Relaxed structures from a DFT study of the intrinsic stacking fault on (111) in a random zinc-blende CdTe0.5Se0.5 alloy

They can include metastable forms and reference structures, such as a clean host or a free molecule. Learned potentials proposed many of the starting structures, and made any amorphous part.

The alloy (72 Cd, 36 Se and 36 Te atoms), relaxed in r2SCAN:
144
Lattice="13.4558 -7.7687 0 0 15.5374 0 -2.2426 1.2948 21.9841" pbc="T T T"
Cd 6.757 6.461 0.318
Cd 6.611 -1.264 0.396
Cd 11.208 -1.301 0.444
Cd 4.643 2.562 0.385
Cd 2.241 -1.181 0.481
Cd 0.03 2.477 0.53
Cd 8.993 2.744 0.516
Cd 2.365 6.526 0.456
Cd 11.204 6.487 0.471
Cd 4.442 10.183 0.481
Cd 13.322 2.702 0.571
Cd 8.958 10.176 0.645
Te 6.727 -1.317 3.223
Se -0.037 2.507 3.214
Te 4.484 2.532 3.199
Se 9.021 2.664 3.196
Te 6.782 6.519 3.165
Se 11.235 6.502 3.151
Se -0.051 10.476 3.241
Se 2.154 14.199 3.169
Te 11.208 -1.289 3.264
Te 2.233 6.484 3.258
Te 4.451 10.349 3.311
Se 9.049 10.309 3.31
Cd 11.195 3.98 4.033
Cd -0.003 15.497 4.023
Cd 4.326 -0.137 4.103
Cd 8.951 0.166 4.142
Cd 2.121 3.794 4.111
Cd 6.813 3.863 4.096
Cd 9.109 7.778 4.143
Cd -0.009 7.961 4.114
Cd 11.265 -3.979 4.163
Cd 6.854 11.566 4.189
Cd 2.128 11.715 4.204
Cd 4.504 7.723 4.349
Se 11.175 -3.897 6.846
Se 8.961 -0.041 6.814
Se 8.962 7.857 6.811
Te 4.485 -0.114 6.908
Te 2.211 3.917 6.942
Te 11.213 3.919 6.853
Te 6.725 3.953 6.911
Te 0.017 7.804 6.93
Se 2.263 11.609 6.906
Se 6.767 11.607 6.864
Te -0.018 15.492 6.851
Se 4.494 7.833 7
Cd 8.965 -2.605 7.634
Cd 11.128 -6.425 7.72
Cd 6.823 1.246 7.727
Cd 6.759 9.072 7.695
Cd 11.076 1.254 7.764
Cd 8.995 5.383 7.782
Cd 4.521 12.745 7.786
Cd 2.247 1.279 7.895
Cd -0.155 5.141 7.866
Cd 4.462 5.332 7.933
Cd 2.317 9.126 7.915
Cd 0.11 12.855 7.901
Te 11.303 -6.501 10.535
Te 9.002 -2.602 10.471
Se 2.26 1.3 10.546
Te 6.651 1.264 10.536
Se 0.061 5.22 10.544
Te 6.638 9.028 10.522
Se 4.399 12.867 10.467
Te 11.268 1.281 10.577
Te 8.973 5.243 10.598
Se 4.406 5.259 10.612
Se 2.243 9.079 10.601
Se 0.071 12.925 10.574
Cd 2.272 -1.269 11.302
Cd 6.582 -1.439 11.37
Cd 0.139 2.692 11.366
Cd 4.372 2.704 11.374
Cd 11.33 -1.376 11.534
Cd 8.949 2.574 11.483
Cd 2.211 6.534 11.482
Cd 8.96 10.294 11.456
Cd 0.108 10.415 11.496
Cd 4.381 10.407 11.501
Cd 6.613 6.415 11.618
Cd 11.363 6.398 11.575
Te 2.196 14.188 14.118
Te 6.699 -1.394 14.189
Se 11.315 -1.271 14.196
Te 0.045 2.677 14.184
Te 4.487 2.72 14.212
Se 2.225 6.546 14.181
Se 0 10.326 14.184
Se 4.435 10.283 14.169
Te 9.022 2.643 14.287
Se 11.205 6.429 14.256
Se 6.724 6.514 14.284
Te 8.924 10.278 14.27
Cd 9.069 -0.086 15.001
Cd 4.464 7.751 15.026
Cd 2.231 11.503 15.016
Cd 11.179 -3.781 15.072
Cd 4.443 0.047 15.095
Cd 0.04 7.805 15.091
Cd -0.102 15.54 15.067
Cd 11.376 3.926 15.177
Cd 6.757 4.029 15.248
Cd 8.996 7.622 15.235
Cd 6.565 11.512 15.209
Cd 2.254 4.079 15.256
Te 9.015 -0.002 17.819
Se 0.015 7.779 17.778
Te 2.214 11.597 17.828
Te 11.207 -3.896 17.881
Te 4.474 0.033 17.906
Se 11.171 3.909 17.854
Se 2.285 3.958 17.927
Se 6.786 3.99 17.917
Te 4.52 7.732 17.862
Se 8.96 7.701 17.939
Se 6.709 11.548 17.876
Te -0.056 15.565 17.886
Cd 11.336 1.363 18.677
Cd 6.779 1.457 18.692
Cd 0.068 5.266 18.701
Cd 8.841 -2.65 18.753
Cd 2.195 1.432 18.846
Cd 4.537 5.087 18.846
Cd 2.168 8.966 18.812
Cd -0.106 12.895 18.764
Cd 4.567 12.859 18.762
Cd 9.001 5.179 18.863
Cd 11.081 9.009 18.917
Cd 6.824 9.056 18.857
Se 2.197 1.331 21.526
Te 6.692 1.397 21.518
Te 11.255 1.371 21.507
Te 0.05 5.156 21.517
Se 4.546 5.195 21.52
Se 2.296 9.002 21.481
Se 6.762 9.013 21.543
Te 8.935 -2.688 21.575
Se 8.943 5.257 21.558
Se 11.181 9.025 21.602
Te 4.49 12.858 21.577
Te -0.029 12.97 21.577

The alloy (72 Cd, 36 Se and 36 Te atoms), relaxed in r2SCAN:
144
Lattice="13.4558 -7.7687 0 0 15.5374 0 0 -2.5896 21.9817" pbc="T T T"
Cd 6.59 -1.254 0.369
Cd 0.035 2.478 0.397
Cd 4.667 2.575 0.398
Cd 8.994 2.772 0.402
Cd 6.759 6.439 0.382
Cd 2.233 -1.147 0.505
Cd 13.296 2.699 0.549
Cd 11.225 6.482 0.537
Cd 8.96 10.145 0.467
Cd 4.44 10.175 0.536
Cd 11.198 -1.311 0.566
Cd 2.361 6.53 0.607
Te 6.663 -1.35 3.192
Se 2.19 -1.326 3.192
Se 11.255 -1.257 3.237
Te 0.01 2.584 3.226
Te 4.506 2.584 3.214
Se 13.443 2.631 3.211
Te 9.032 2.658 3.227
Te 6.712 6.495 3.236
Se 11.296 6.465 3.229
Se 4.372 10.253 3.212
Te 8.982 -5.237 3.273
Se 2.24 6.58 3.265
Cd 13.451 0.076 4.006
Cd 2.231 11.645 3.976
Cd 6.554 -4.035 4.059
Cd 9.022 -0.038 4.06
Cd 2.261 4.045 4.084
Cd 11.217 -3.756 4.164
Cd 0.035 -0.08 4.177
Cd 4.337 -0.071 4.158
Cd 11.343 3.963 4.163
Cd 9.106 7.649 4.217
Cd 6.735 3.882 4.326
Cd 4.405 7.795 4.275
Se 11.213 -3.935 6.831
Se 11.205 3.994 6.826
Te 0.008 7.798 6.835
Te 2.233 11.621 6.821
Se 13.412 -7.784 6.853
Te 6.734 -3.999 6.878
Te 8.961 0.065 6.886
Te 2.266 3.909 6.908
Se 9.012 7.707 6.883
Te 4.447 0.035 6.973
Se 6.728 3.961 6.984
Se 4.519 7.717 6.953
Cd 11.206 -6.496 7.65
Cd 9.066 -2.638 7.715
Cd 11.237 1.496 7.744
Cd 8.991 5.176 7.72
Cd 13.386 5.224 7.73
Cd 13.335 -2.632 7.759
Cd 6.779 8.875 7.796
Cd 4.5 -2.618 7.891
Cd 2.076 1.261 7.877
Cd 6.711 1.459 7.918
Cd 4.552 5.225 7.934
Cd 2.348 8.988 7.887
Te 11.245 -6.482 10.484
Se 4.504 -2.587 10.543
Te 8.896 -2.617 10.526
Te 8.877 5.143 10.541
Se 6.647 8.992 10.475
Te 0.091 12.918 10.542
Se 2.3 1.336 10.552
Se 6.647 1.379 10.6
Te 11.213 1.365 10.569
Te 0.058 5.165 10.572
Se 4.484 5.193 10.615
Se 2.313 9.045 10.564
Cd 4.512 10.384 11.307
Cd 8.826 -5.314 11.382
Cd 2.384 -1.195 11.364
Cd 6.616 -1.177 11.362
Cd 11.194 -1.298 11.464
Cd 0.119 2.513 11.545
Cd 4.453 2.646 11.485
Cd 11.205 6.413 11.46
Cd 2.346 6.538 11.494
Cd 6.621 6.532 11.504
Cd 8.855 2.522 11.616
Cd 0.145 10.274 11.57
Te 4.445 10.293 14.123
Te 8.947 -5.276 14.2
Te 2.286 -1.22 14.182
Te 6.73 -1.164 14.201
Se 0.11 2.612 14.205
Se 4.464 2.661 14.183
Se 2.24 6.44 14.182
Se 6.678 6.404 14.173
Te 11.271 -1.23 14.271
Se 13.45 2.529 14.251
Se 8.959 2.621 14.281
Te 11.172 6.4 14.273
Cd 11.321 -3.955 14.983
Cd 6.702 3.871 15.019
Cd 4.468 7.608 15.027
Cd 13.433 -7.667 15.085
Cd 6.688 -3.833 15.094
Cd 2.286 3.926 15.103
Cd 2.142 11.642 15.063
Cd 4.493 0.189 15.244
Cd 11.238 3.734 15.2
Cd 8.81 7.625 15.22
Cd 0.167 7.801 15.201
Cd 9 0.135 15.251
Te 11.27 -3.862 17.8
Se 2.262 3.912 17.795
Te 4.437 7.693 17.84
Te 6.713 -3.844 17.905
Te 0.007 -0.004 17.895
Se 13.43 0.009 17.881
Se 4.517 0.077 17.912
Se 9.029 0.094 17.919
Se 11.201 3.815 17.9
Te 6.741 3.864 17.855
Se 8.945 7.659 17.887
Te 2.189 11.668 17.883
Cd 11.081 -6.508 18.709
Cd 9.027 -2.443 18.705
Cd 2.324 1.408 18.715
Cd 0.126 5.231 18.735
Cd 6.783 8.975 18.739
Cd 4.429 -2.443 18.838
Cd 6.772 1.213 18.803
Cd 11.254 1.301 18.828
Cd 9.066 5.145 18.839
Cd 2.143 9.013 18.808
Cd 4.405 5.079 18.882
Cd 13.318 5.112 18.884
Te 11.178 -6.529 21.525
Se 4.424 -2.528 21.518
Te 8.951 -2.51 21.533
Te 2.324 1.317 21.532
Se 6.776 1.327 21.471
Se 11.202 1.399 21.515
Se 9.013 5.058 21.525
Se 4.529 5.101 21.557
Se 13.413 5.122 21.568
Te 0.041 5.223 21.575
Te 6.693 8.977 21.55
Te 2.217 9.098 21.624

The alloy (72 Cd, 36 Se and 36 Te atoms), relaxed in r2SCAN:
144
Lattice="13.4558 -7.7687 0 0 15.5374 0 2.2426 1.2948 21.9831" pbc="T T T"
Cd 6.767 6.451 0.298
Cd 11.218 -1.325 0.432
Cd 8.991 2.748 0.369
Cd 11.211 6.488 0.369
Cd 6.61 -1.279 0.517
Cd 2.235 -1.141 0.479
Cd 4.64 2.575 0.547
Cd 2.347 6.525 0.48
Cd 8.946 10.143 0.534
Cd 4.456 10.212 0.549
Cd 13.501 -5.293 0.573
Cd 13.293 2.677 0.562
Te 6.712 6.479 3.141
Se 6.613 -1.366 3.198
Se 4.474 2.527 3.221
Te 8.94 2.567 3.187
Se 13.462 2.649 3.23
Te 11.266 6.517 3.201
Se 4.452 10.426 3.223
Se 2.268 14.296 3.161
Se 13.556 -5.211 3.261
Te 11.228 -1.324 3.252
Te 2.245 6.495 3.287
Te 8.948 10.344 3.348
Cd 8.801 -0.125 4.046
Cd 4.481 -0.021 4.041
Cd 2.231 11.735 3.952
Cd 6.605 3.84 4.139
Cd 11.266 3.862 4.133
Cd 13.598 7.808 4.136
Cd 4.511 7.93 4.137
Cd 11.367 -3.983 4.197
Cd 13.437 0.161 4.184
Cd 2.305 3.796 4.153
Cd 6.602 11.686 4.221
Cd 8.954 7.7 4.33
Se 13.455 -0.042 6.846
Se 2.206 3.872 6.839
Se 13.446 7.865 6.805
Te 2.25 11.689 6.795
Se 11.258 -3.934 6.87
Te 8.973 -0.108 6.867
Te 4.468 -0.036 6.866
Te 11.207 3.952 6.941
Te 4.516 7.796 6.945
Se 6.748 11.606 6.919
Te 6.696 3.93 6.96
Se 8.969 7.826 6.986
Cd 13.455 -2.612 7.644
Cd 11.302 1.238 7.732
Cd 2.153 1.349 7.724
Cd 11.234 9.063 7.689
Cd 9.01 -2.779 7.771
Cd 13.499 5.381 7.76
Cd 2.121 9.041 7.755
Cd 6.747 1.28 7.887
Cd 4.322 5.136 7.882
Cd 6.811 9.126 7.929
Cd 4.584 12.854 7.891
Cd 8.948 5.341 7.951
Se 8.883 -2.667 10.456
Te 13.485 -2.599 10.479
Te 2.326 1.27 10.538
Se 6.746 1.299 10.54
Te 11.132 1.265 10.54
Te 11.118 9.026 10.518
Se 4.54 5.216 10.557
Te 13.465 5.247 10.583
Se 8.888 5.262 10.624
Te 2.297 9.057 10.57
Se 6.73 9.078 10.611
Se 4.552 12.921 10.566
Cd 6.752 -1.271 11.293
Cd 11.061 -1.437 11.37
Cd 4.623 2.683 11.366
Cd 8.853 2.705 11.376
Cd 13.437 -5.242 11.456
Cd 13.432 2.582 11.477
Cd 2.357 6.403 11.535
Cd 6.69 6.533 11.489
Cd 4.592 10.416 11.499
Cd 8.867 10.414 11.5
Cd 11.105 6.413 11.616
Cd 2.395 14.168 11.574
Te 6.682 -1.359 14.112
Te 11.181 -1.385 14.188
Te 4.53 2.664 14.184
Te 8.97 2.723 14.212
Se 2.348 6.508 14.197
Se 6.707 6.539 14.186
Se 4.492 10.318 14.186
Se 8.923 10.285 14.17
Te 13.41 -5.249 14.269
Te 13.511 2.653 14.284
Se 11.21 6.511 14.283
Se 2.249 14.2 14.255
Cd 13.554 -0.077 14.994
Cd 8.945 7.749 15.017
Cd 6.718 11.498 15.024
Cd 4.398 -0.004 15.093
Cd 8.919 0.05 15.089
Cd 2.217 3.996 15.061
Cd 4.531 7.801 15.11
Cd 11.05 -4.015 15.21
Cd 13.489 7.625 15.208
Cd 2.418 11.695 15.17
Cd 11.24 4.026 15.255
Cd 6.731 4.07 15.258
Te 13.495 -0.001 17.812
Se 4.513 7.772 17.8
Te 6.69 11.594 17.838
Se 2.226 11.675 17.846
Se 11.184 -3.972 17.876
Te 4.455 0.024 17.916
Te 8.935 0.039 17.899
Te 2.254 3.887 17.871
Se 6.757 3.944 17.929
Se 11.256 3.973 17.924
Te 8.978 7.726 17.853
Se 13.456 7.704 17.906
Cd 13.338 -2.654 18.741
Cd 11.246 1.43 18.697
Cd 4.567 5.263 18.741
Cd 2.367 9.124 18.661
Cd 9.033 -2.662 18.76
Cd 8.998 5.081 18.837
Cd 13.496 5.17 18.797
Cd 11.3 9.047 18.784
Cd 4.385 12.895 18.813
Cd 2.121 1.252 18.881
Cd 6.691 1.445 18.919
Cd 6.651 8.979 18.86
Te 11.161 1.346 21.523
Se 8.98 5.185 21.509
Se 13.445 5.25 21.482
Se 6.774 9.026 21.532
Se 11.236 8.986 21.462
Te 2.282 9.127 21.489
Te 13.443 -2.711 21.56
Se 2.221 1.282 21.564
Se 6.714 1.362 21.606
Te 4.56 5.149 21.564
Te 8.957 12.883 21.576
Te 4.45 12.981 21.632

The alloy (72 Cd, 36 Se and 36 Te atoms), relaxed in r2SCAN:
144
Lattice="13.4558 -7.7687 0 0 15.5374 0 0 -2.5896 21.9804" pbc="T T T"
Cd 8.966 5.144 0.35
Cd 6.589 1.425 0.406
Cd -0.001 5.151 0.393
Cd 4.63 5.211 0.418
Cd 6.774 8.902 0.385
Cd 8.979 -2.529 0.454
Cd 4.477 -2.428 0.464
Cd 2.152 1.158 0.49
Cd 11.262 1.474 0.52
Cd 13.33 5.211 0.557
Cd 11.162 8.896 0.603
Cd 2.445 8.98 0.588
Se 4.396 -2.534 3.147
Te 13.445 -2.612 3.214
Se 2.163 1.166 3.176
Te 6.672 1.312 3.22
Se 11.322 1.386 3.193
Te 4.47 5.202 3.239
Te 9.019 5.167 3.198
Te 6.691 9.049 3.218
Se 2.294 9.092 3.247
Se 0.019 12.958 3.234
Se 11.246 -6.559 3.281
Te 8.976 -2.55 3.264
Cd 6.559 -3.783 4.043
Cd 0.056 7.869 4.039
Cd 2.246 11.663 3.985
Cd 4.355 -0.053 4.115
Cd 9.116 0.157 4.069
Cd 2.244 3.678 4.058
Cd 13.449 -7.826 4.154
Cd 11.202 -4.034 4.162
Cd 11.342 3.875 4.15
Cd 9.03 7.81 4.215
Cd 6.728 3.913 4.306
Cd 4.384 7.812 4.328
Se 13.408 -7.779 6.839
Se 11.206 -3.992 6.834
Se 11.199 3.977 6.817
Te 2.241 11.616 6.831
Te 6.73 -3.959 6.864
Te 4.454 0.044 6.942
Te 8.986 0.109 6.895
Te 2.266 3.836 6.888
Se 8.985 7.746 6.884
Te 0.013 7.793 6.868
Se 6.727 3.97 6.967
Se 4.506 7.721 6.997
Cd 11.203 -6.528 7.691
Cd 13.341 -2.67 7.709
Cd 9.079 -2.618 7.671
Cd 8.989 5.197 7.679
Cd 13.382 5.224 7.695
Cd 11.259 1.506 7.8
Cd 6.759 8.914 7.803
Cd 4.497 -2.596 7.894
Cd 2.077 1.22 7.913
Cd 6.712 1.471 7.909
Cd 4.536 5.204 7.908
Cd 2.337 8.994 7.925
Te 11.242 -6.496 10.514
Se 4.507 -2.583 10.544
Te 8.909 -2.61 10.492
Te 8.874 5.147 10.509
Te 0.066 5.15 10.537
Se 6.643 9.008 10.481
Te 0.085 12.917 10.519
Se 2.3 1.315 10.576
Se 6.647 1.381 10.589
Te 11.224 1.361 10.611
Se 4.478 5.185 10.593
Se 2.314 9.047 10.596
Cd 6.63 -1.177 11.344
Cd 4.512 10.394 11.324
Cd 8.827 -5.296 11.379
Cd 2.376 -1.218 11.38
Cd 11.21 -1.32 11.462
Cd 0.119 2.514 11.548
Cd 4.455 2.644 11.479
Cd 11.2 6.392 11.465
Cd 2.343 6.525 11.489
Cd 6.615 6.53 11.477
Cd 8.852 2.533 11.603
Cd 0.153 10.292 11.591
Se 6.669 6.407 14.149
Te 4.439 10.308 14.141
Te 8.942 -5.262 14.198
Te 2.282 -1.227 14.195
Te 6.737 -1.157 14.182
Se 0.105 2.613 14.21
Se 4.468 2.662 14.174
Se 2.245 6.435 14.178
Te 11.275 -1.242 14.27
Se 13.453 2.544 14.269
Se 8.963 2.631 14.27
Te 11.162 6.397 14.275
Cd 11.318 -3.961 15.011
Cd 6.705 3.877 15.007
Cd 4.469 7.616 15.022
Cd 13.425 -7.669 15.079
Cd 6.687 -3.817 15.096
Cd 2.288 3.918 15.098
Cd 2.14 11.646 15.113
Cd 9.006 0.143 15.231
Cd 4.498 0.188 15.227
Cd 11.235 3.737 15.218
Cd 8.796 7.634 15.197
Cd 0.17 7.804 15.178
Te 11.268 -3.883 17.829
Se 2.27 3.882 17.787
Te 6.75 3.862 17.841
Te 4.449 7.707 17.837
Te 13.453 -7.797 17.889
Te 6.715 -3.809 17.907
Se 13.436 0.01 17.855
Se 4.525 0.065 17.896
Se 9.027 0.106 17.9
Se 11.194 3.811 17.917
Se 8.923 7.668 17.866
Te 2.18 11.672 17.933
Cd 11.073 -6.547 18.71
Cd 9.037 -2.42 18.702
Cd 2.321 1.366 18.698
Cd 0.143 5.235 18.69
Cd 6.788 9.02 18.732
Cd 6.765 1.213 18.793
Cd 11.259 1.284 18.818
Cd 4.411 5.08 18.837
Cd 9.062 5.165 18.829
Cd 2.143 9 18.811
Cd 4.428 -2.437 18.868
Cd 13.296 5.108 18.93
Te 11.173 -6.606 21.524
Se 4.428 -2.507 21.548
Te 8.966 -2.45 21.527
Te 2.329 1.238 21.511
Se 6.761 1.327 21.46
Se 11.211 1.361 21.503
Se 4.539 5.126 21.506
Se 9.007 5.106 21.512
Te 0.075 5.244 21.52
Te 6.701 9.028 21.54
Se 13.37 5.126 21.616
Te 2.203 9.063 21.626

The alloy (72 Cd, 36 Se and 36 Te atoms), relaxed in r2SCAN:
144
Lattice="13.4558 -7.7687 0 0 15.5374 0 2.2426 1.2948 21.9824" pbc="T T T"
Cd 8.965 5.157 0.286
Cd 6.599 1.407 0.384
Cd 4.611 5.192 0.379
Cd 6.785 8.925 0.386
Cd 8.961 -2.554 0.48
Cd 13.461 -2.619 0.457
Cd 4.499 -2.44 0.498
Cd 2.159 1.169 0.524
Cd 11.267 1.458 0.528
Cd 13.332 5.218 0.512
Cd 11.152 8.899 0.608
Cd 2.417 8.985 0.576
Te 9.036 5.208 3.126
Se 2.182 1.191 3.214
Te 6.695 1.293 3.195
Se 11.323 1.367 3.204
Te 4.45 5.165 3.196
Se 13.482 5.204 3.184
Se 2.233 9.107 3.234
Te 6.723 9.098 3.223
Se 4.448 12.959 3.183
Te 8.946 -2.594 3.292
Te 13.449 -2.621 3.285
Se 11.224 8.981 3.286
Cd 2.241 11.687 3.961
Cd 4.379 -0.078 4.086
Cd 9.122 0.116 4.06
Cd 13.493 0.092 4.125
Cd 11.338 3.89 4.072
Cd 13.439 7.717 4.107
Cd 4.384 7.816 4.142
Cd 11.184 -4.043 4.2
Cd 2.252 3.692 4.176
Cd 6.768 3.926 4.19
Cd 9.017 7.801 4.257
Cd 6.575 11.74 4.258
Se 13.462 -0.058 6.802
Se 13.418 7.851 6.785
Te 2.253 11.672 6.809
Se 11.216 -3.946 6.875
Te 9.038 -0.065 6.882
Te 4.47 -0.045 6.907
Se 2.195 3.84 6.86
Te 11.219 3.964 6.891
Se 8.969 7.852 6.929
Se 6.736 11.612 6.947
Te 6.73 3.951 7.002
Te 4.484 7.761 6.95
Cd 13.433 -2.626 7.61
Cd 2.129 1.315 7.728
Cd 11.222 9.057 7.698
Cd 8.996 -2.751 7.77
Cd 11.361 1.271 7.75
Cd 13.5 5.375 7.755
Cd 2.105 9.023 7.765
Cd 6.775 1.283 7.869
Cd 4.313 5.107 7.894
Cd 8.986 5.379 7.938
Cd 6.795 9.11 7.894
Cd 4.57 12.846 7.927
Se 8.879 -2.646 10.457
Te 13.478 -2.597 10.455
Te 2.316 1.263 10.544
Se 6.753 1.299 10.529
Te 11.158 1.281 10.549
Te 11.114 9.029 10.521
Se 4.54 5.205 10.566
Te 13.467 5.248 10.579
Se 8.904 5.278 10.609
Te 2.297 9.046 10.577
Se 6.727 9.073 10.583
Se 4.553 12.921 10.596
Cd 6.752 -1.26 11.314
Cd 8.86 2.715 11.348
Cd 11.066 -1.427 11.367
Cd 4.623 2.669 11.362
Cd 13.433 -5.232 11.45
Cd 13.453 2.592 11.498
Cd 2.35 6.388 11.537
Cd 6.695 6.533 11.474
Cd 4.596 10.405 11.496
Cd 8.856 10.423 11.476
Cd 11.115 6.419 11.621
Cd 2.389 14.166 11.59
Te 6.68 -1.348 14.133
Se 8.914 10.293 14.148
Te 11.18 -1.381 14.188
Te 4.521 2.657 14.182
Te 8.972 2.732 14.186
Se 2.344 6.494 14.201
Se 6.707 6.543 14.172
Se 4.489 10.315 14.183
Te 13.399 -5.253 14.263
Te 13.517 2.648 14.3
Se 11.208 6.516 14.283
Se 2.24 14.192 14.269
Cd 13.556 -0.084 15.003
Cd 8.942 7.762 15.003
Cd 6.713 11.499 15.021
Cd 4.383 -0.005 15.104
Cd 8.926 0.069 15.089
Cd 2.206 3.981 15.07
Cd 4.527 7.798 15.1
Cd 11.041 -4.017 15.199
Cd 11.24 4.027 15.242
Cd 6.729 4.07 15.232
Cd 13.484 7.627 15.219
Cd 2.422 11.689 15.191
Te 13.511 -0.001 17.823
Te 8.989 7.749 17.838
Se 4.52 7.771 17.791
Te 6.697 11.59 17.834
Se 11.176 -3.972 17.866
Te 4.42 0.024 17.928
Te 8.954 0.088 17.901
Te 2.231 3.858 17.88
Se 6.756 3.947 17.901
Se 11.269 3.988 17.908
Se 13.443 7.697 17.917
Se 2.236 11.662 17.867
Cd 13.322 -2.654 18.736
Cd 9.034 -2.622 18.709
Cd 11.284 1.459 18.708
Cd 4.55 5.251 18.69
Cd 2.384 9.112 18.688
Cd 9.001 5.097 18.782
Cd 13.507 5.165 18.81
Cd 11.305 9.057 18.808
Cd 4.4 12.892 18.811
Cd 2.086 1.232 18.937
Cd 6.664 1.444 18.883
Cd 6.658 8.97 18.859
Se 8.999 5.201 21.446
Te 8.941 -2.622 21.515
Te 11.219 1.409 21.534
Te 4.546 5.115 21.503
Se 13.456 5.229 21.493
Se 6.783 9.016 21.53
Se 11.247 9.007 21.489
Te 2.309 9.107 21.52
Te 13.423 -2.712 21.553
Se 6.664 1.365 21.566
Se 15.616 9.03 21.623
Te 4.462 12.955 21.626

The alloy (72 Cd, 36 Se and 36 Te atoms), relaxed in r2SCAN:
144
Lattice="13.4558 -7.7687 0 0 15.5374 0 -2.2426 1.2948 21.9821" pbc="T T T"
Cd 8.974 5.155 0.281
Cd 6.606 1.405 0.408
Cd -0.001 5.148 0.393
Cd 4.615 5.218 0.378
Cd 6.77 8.921 0.408
Cd 4.473 -2.451 0.532
Cd 8.971 -2.536 0.511
Cd 2.162 1.163 0.462
Cd 11.255 1.452 0.524
Cd 13.353 5.191 0.521
Cd 11.159 8.906 0.574
Cd 2.434 9.003 0.626
Se 2.177 1.192 3.145
Te 9.061 5.198 3.117
Te 6.698 1.286 3.222
Se 11.3 1.349 3.199
Te -0.016 5.15 3.214
Te 4.436 5.215 3.195
Se 11.256 8.998 3.248
Te 6.682 9.073 3.249
Se 0.063 12.924 3.197
Se 4.384 12.948 3.221
Te 8.965 -2.576 3.327
Se 2.255 9.126 3.29
Cd 0.002 15.457 4.045
Cd 4.345 -0.064 4.064
Cd 2.237 3.688 4.087
Cd 11.363 3.868 4.069
Cd 6.751 3.952 4.14
Cd 0.039 7.849 4.064
Cd 11.221 -4.04 4.21
Cd 6.56 -3.786 4.181
Cd 9.121 0.124 4.151
Cd 9.047 7.819 4.174
Cd 2.228 11.663 4.166
Cd 4.356 7.815 4.293
Se 8.999 -0.044 6.823
Se 8.943 7.878 6.839
Se 11.161 -3.917 6.886
Te 4.505 -0.092 6.878
Te 2.238 3.902 6.922
Te 11.242 3.898 6.885
Te 6.731 3.982 6.949
Te 0.021 7.769 6.892
Se 2.28 11.6 6.882
Se 6.699 11.643 6.856
Te 0 15.492 6.874
Se 4.452 7.853 6.954
Cd 8.935 -2.614 7.615
Cd 6.85 1.255 7.701
Cd 6.712 9.095 7.656
Cd 11.133 9.092 7.742
Cd 11.112 1.232 7.792
Cd 9.023 5.394 7.78
Cd 4.486 12.783 7.819
Cd 2.273 1.278 7.906
Cd -0.141 5.112 7.85
Cd 4.453 5.361 7.924
Cd 2.292 9.126 7.909
Cd 0.138 12.849 7.902
Te 8.99 -2.604 10.459
Te 6.66 1.268 10.515
Se 0.062 5.21 10.532
Te 6.623 9.033 10.492
Se 4.389 12.887 10.49
Te 11.298 -6.507 10.554
Se 2.266 1.302 10.554
Te 11.278 1.268 10.597
Te 8.985 5.247 10.599
Se 4.401 5.274 10.6
Se 2.235 9.079 10.592
Se 0.081 12.924 10.579
Cd 2.262 -1.258 11.335
Cd 6.585 -1.426 11.377
Cd 0.138 2.687 11.367
Cd 4.384 2.715 11.35
Cd 8.943 10.293 11.442
Cd 11.327 -1.397 11.531
Cd 8.953 2.575 11.475
Cd 2.202 6.535 11.476
Cd 0.111 10.418 11.507
Cd 4.374 10.41 11.486
Cd 6.616 6.424 11.6
Cd 11.373 6.392 11.589
Te 2.197 14.191 14.148
Te 6.704 -1.381 14.196
Se 11.319 -1.282 14.197
Te 0.039 2.663 14.185
Te 4.495 2.728 14.188
Se 2.222 6.542 14.172
Se 0.009 10.32 14.191
Se 4.431 10.286 14.155
Te 9.03 2.646 14.282
Se 11.215 6.425 14.268
Se 6.72 6.515 14.268
Te 8.912 10.282 14.257
Cd 9.083 -0.08 15.003
Cd 4.458 7.754 15.01
Cd 2.235 11.499 15.029
Cd 11.174 -3.793 15.074
Cd 4.448 0.065 15.095
Cd 0.041 7.798 15.095
Cd -0.102 15.538 15.107
Cd 11.386 3.919 15.182
Cd 6.761 4.03 15.239
Cd 2.253 4.068 15.231
Cd 8.994 7.624 15.209
Cd 6.555 11.519 15.201
Te 9.035 0.009 17.823
Te 4.498 7.742 17.845
Se 0.029 7.773 17.786
Te 2.22 11.594 17.842
Te 11.196 -3.913 17.883
Te 4.474 0.078 17.906
Se 2.275 3.939 17.899
Se 11.201 3.896 17.857
Se 6.781 3.991 17.906
Se 8.946 7.696 17.91
Se 6.677 11.564 17.868
Te -0.064 15.565 17.93
Cd 8.826 -2.649 18.714
Cd 11.362 1.354 18.701
Cd 6.8 1.46 18.699
Cd 0.069 5.25 18.675
Cd 4.549 -2.622 18.751
Cd 4.513 5.091 18.795
Cd 9.021 5.166 18.809
Cd 6.811 9.057 18.813
Cd -0.087 12.89 18.794
Cd 2.188 1.437 18.887
Cd 2.166 8.972 18.852
Cd 11.047 8.991 18.928
Te 8.92 -2.705 21.528
Te 6.729 1.41 21.526
Te 0.076 5.122 21.485
Se 4.512 5.199 21.46
Se 8.978 5.226 21.492
Se 2.288 9.033 21.523
Se 6.75 9.011 21.494
Te -2.158 9.129 21.533
Se 2.196 1.35 21.57
Se 11.128 9.005 21.613
Te -0.018 12.943 21.609
Te 4.457 12.924 21.561
